Relaxed point defects in VSi2 (Fddd)

Each is one defect in a periodic cell, named by the atoms that it adds and removes. Nearby atoms may have rearranged, and its site needn't be the most stable one. Unless it was free, the lattice is the bulk crystal's, which may come from another functional.

One V vacancy (Si40V19), relaxed in r2SCAN:
59
Lattice="-7.9595 2.2537 4.1828 -7.9595 -2.2537 -4.1828 3.9797 -9.0148 4.1828" pbc="T T T"
Si -7.357 -3.328 -2.162
Si -8.557 -1.176 -2.158
V -5.988 -5.621 -2.093
Si -11.222 -1.136 -2.091
Si -5.287 -9.008 -0.006
Si -6.675 -6.763 -0.001
V -3.978 -6.755 0.004
Si -10.652 -4.503 -0.007
V -7.947 -4.508 -0.009
Si -5.26 -4.502 -0.006
Si -2.697 -4.505 0.002
V -11.933 -2.261 0.007
Si -6.677 -2.265 -0.018
V -3.982 -2.262 -0.014
Si -1.308 -2.261 0.008
Si -9.243 -2.243 -0.019
Si -13.239 0 0
Si -10.663 -0.001 0.001
V -7.992 0 -0.001
Si -5.254 0.001 0.001
V -1.98 -10.12 2.093
Si -8.684 -7.893 2.105
V -5.962 -7.892 2.097
Si -3.262 -7.881 2.106
Si -0.704 -7.879 2.097
Si -12.663 -5.625 2.093
V -9.971 -5.637 2.091
Si -7.249 -5.631 2.089
Si -4.697 -5.629 2.099
V -1.997 -5.632 2.098
Si 0.707 -5.632 2.092
Si -11.224 -3.377 2.096
Si -8.68 -3.384 2.083
V -5.979 -3.389 2.088
Si -3.277 -3.386 2.089
Si -0.722 -3.389 2.091
Si -12.665 -1.121 2.079
V -9.939 -1.124 2.087
Si -7.243 -1.132 2.077
Si -4.683 -1.134 2.086
V -1.986 -1.149 2.089
V -5.963 1.106 2.091
Si 1.297 -9.014 4.183
V -7.955 -6.755 4.176
Si -5.264 -6.771 4.201
Si -10.629 -6.746 4.202
Si -2.699 -6.749 4.203
V 0 -6.75 4.198
Si -9.236 -4.507 4.185
Si -6.675 -4.509 4.191
V -3.967 -4.505 4.199
Si -1.285 -4.511 4.192
V -7.958 -2.259 4.175
Si -5.261 -2.254 4.179
Si -6.65 -0.013 4.163
Si -7.243 -7.878 6.275
Si -4.577 -7.839 6.339
Si -3.379 -5.687 6.349
V -5.966 -5.609 6.277

One Si vacancy (Si39V20), relaxed in r2SCAN:
59
Lattice="-7.9595 2.2537 4.1828 -7.9595 -2.2537 -4.1828 3.9797 -9.0148 4.1828" pbc="T T T"
V -5.961 -5.667 -2.109
Si -7.222 -3.369 -2.112
Si -11.276 -1.149 -2.076
Si -8.679 -1.138 -2.092
V -5.97 -1.132 -2.044
Si -5.22 -4.502 -0.062
Si -5.221 -9.024 0
Si -6.654 -6.775 -0.002
V -3.954 -6.781 -0.007
Si -10.642 -4.539 0.003
V -7.939 -4.521 -0.014
Si -2.683 -4.524 -0.01
V -11.895 -2.345 -0.01
Si -9.241 -2.263 -0.007
Si -6.675 -2.271 0.005
V -3.967 -2.28 -0.02
Si -1.236 -2.285 -0.006
Si -10.866 -0.018 -0.006
V -7.944 -0.017 -0.007
Si -5.262 -0.018 -0.006
Si -2.694 -0.019 -0.006
V -0.057 -0.02 -0.004
Si -12.667 -1.068 1.946
V -5.97 1.095 2.033
V -5.97 -7.903 2.095
Si -3.26 -7.922 2.061
Si -0.701 -7.891 2.101
Si -12.63 -5.66 2.088
Si -7.249 -5.652 2.075
Si 0.735 -5.653 2.091
V -9.936 -5.646 2.105
Si -4.691 -5.647 2.07
V -1.979 -5.638 2.092
Si -11.222 -3.398 2.093
Si -8.66 -3.393 2.085
V -5.956 -3.406 2.073
Si -3.251 -3.401 2.086
Si -0.702 -3.403 2.099
Si -4.682 -1.161 2.072
V -1.98 -1.15 2.082
V -9.949 -1.147 2.075
Si -7.237 -1.127 2.11
Si -11.275 1.111 2.065
Si -8.68 1.101 2.081
Si -8.687 -7.984 2.224
Si -10.538 -6.904 4.176
Si -5.257 -6.786 4.173
Si -2.695 -6.78 4.164
V 0.014 -6.772 4.192
V -7.916 -6.707 4.181
Si -9.219 -4.52 4.186
Si -6.67 -4.519 4.169
V -3.959 -4.535 4.182
Si -1.24 -4.55 4.232
V -7.932 -2.267 4.183
Si -5.239 -2.278 4.171
Si -6.557 0.105 4.181
V -5.959 -5.65 6.273
Si -3.24 -5.686 6.285
